Relaxed crystal structures

Hf3OsAu2Al (Cmcm), relaxed in r2SCAN:
{"group": "Cmcm", "cell": {"a": 4.815, "b": 21.672, "c": 4.854}, "sites": [["Hf", "4c", 0, 0.2501, 0.25], ["Hf", "4c", 0, 0.3961, 0.25], ["Hf", "4c", 0, 0.1047, 0.25], ["Al", "4c", 0, 0.8197, 0.25], ["Os", "4c", 0, 0.6799, 0.25], ["Au", "4c", 0, 0.9638, 0.25], ["Au", "4c", 0, 0.5366, 0.25]]}

Hf3AlBiN2 (Pmma), relaxed in r2SCAN:
{"group": "Pmma", "cell": {"a": 25.702, "b": 3.221, "c": 5.515}, "sites": [["Hf", "2e", 0.25, 0, 0.3041], ["Hf", "2f", 0.25, 0.5, 0.8029], ["Hf", "4i", 0.1468, 0, -0.0287], ["Hf", "4j", 0.1481, 0.5, 0.4687], ["N", "4i", 0.1968, 0, 0.6379], ["N", "4j", 0.1964, 0.5, 0.1348], ["Al", "4i", 0.0607, 0, 0.3094], ["Bi", "4j", 0.0501, 0.5, 0.783]]}

Hf3AlBiN2 (P2/m), relaxed in r2SCAN:
{"group": "P2/m", "cell": {"a": 5.518, "b": 3.222, "c": 12.921, "beta": 99.47}, "sites": [["Hf", "1g", 0.5, 0, 0.5], ["Hf", "1f", 0, 0.5, 0.5], ["Hf", "2m", 0.0883, 0, 0.2916], ["Hf", "2n", 0.5861, 0.5, 0.2942], ["N", "2m", 0.7966, 0, 0.4013], ["N", "2n", 0.294, 0.5, 0.4], ["Al", "2m", 0.3585, 0, 0.1185], ["Bi", "2n", 0.8218, 0.5, 0.0974]]}

AlHf2SbN2 (P63/mmc), relaxed in r2SCAN:
{"group": "P6_3/mmc", "cell": {"a": 3.087, "c": 19.809}, "sites": [["Al", "2a", 0, 0, 0], ["Sb", "2b", 0, 0, 0.25], ["Hf", "4f", "1/3", "2/3", 0.1294], ["N", "4f", "1/3", "2/3", 0.556]]}

Hf4Ag2AlN2 (P63/mmc), relaxed in r2SCAN:
{"group": "P6_3/mmc", "cell": {"a": 3.19, "c": 32.909}, "sites": [["Ag", "4f", "1/3", "2/3", 0.0337], ["Hf", "4e", 0, 0, 0.1034], ["N", "4f", "1/3", "2/3", 0.6416], ["Hf", "4f", "1/3", "2/3", 0.1806], ["Al", "2b", 0, 0, 0.25]]}

Hf4Au3AlN2 (P-3m1), relaxed in r2SCAN:
{"group": "P-3m1", "cell": {"a": 6.444, "c": 9.052}, "sites": [["N", "1a", 0, 0, 0], ["N", "3e", 0.5, 0, 0], ["Hf", "2d", "1/3", "2/3", 0.1394], ["Hf", "6i", 0.8326, 0.1674, 0.1371], ["Al", "2d", "1/3", "2/3", 0.5994], ["Au", "6i", 0.1675, 0.8325, 0.3773]]}

Hf2PtAuAlN (P3m1), relaxed in r2SCAN:
{"group": "P3m1", "cell": {"a": 3.188, "c": 10.963}, "sites": [["N", "1a", 0, 0, 0], ["Hf", "1b", "1/3", "2/3", 0.1136], ["Au", "1c", "2/3", "1/3", 0.3096], ["Pt", "1a", 0, 0, 0.5114], ["Al", "1b", "1/3", "2/3", 0.6679], ["Hf", "1c", "2/3", "1/3", 0.8835]]}

Hf2Re3Al (P63/mmc), relaxed in r2SCAN:
{"group": "P6_3/mmc", "cell": {"a": 5.236, "c": 8.537}, "sites": [["Hf", "4f", "1/3", "2/3", 0.0657], ["Al", "2a", 0, 0, 0], ["Re", "6h", 0.8295, 0.659, 0.25]]}

Hf7Au6Al2N5 (Cm), relaxed in r2SCAN:
{"group": "Cm", "cell": {"a": 5.406, "b": 9.641, "c": 11.734, "beta": 98.66}, "sites": [["Hf", "2a", 0, 0, 0], ["Al", "4b", -0.005, 0.3242, -0.0016], ["N", "2a", 0.6831, 0, 0.0985], ["N", "4b", 0.7097, 0.323, 0.0976], ["N", "4b", 0.2792, 0.3301, 0.8996], ["Hf", "2a", 0.4063, 0, 0.2142], ["Hf", "4b", 0.406, 0.335, 0.2146], ["Hf", "2a", 0.5751, 0, 0.7911], ["Hf", "4b", 0.576, 0.3293, 0.7837], ["Au", "2a", 0.1232, 0, 0.402], ["Au", "4b", 0.1261, 0.3341, 0.4011], ["Au", "2a", 0.8499, 0, 0.6009], ["Au", "4b", 0.8574, 0.3383, 0.599]]}
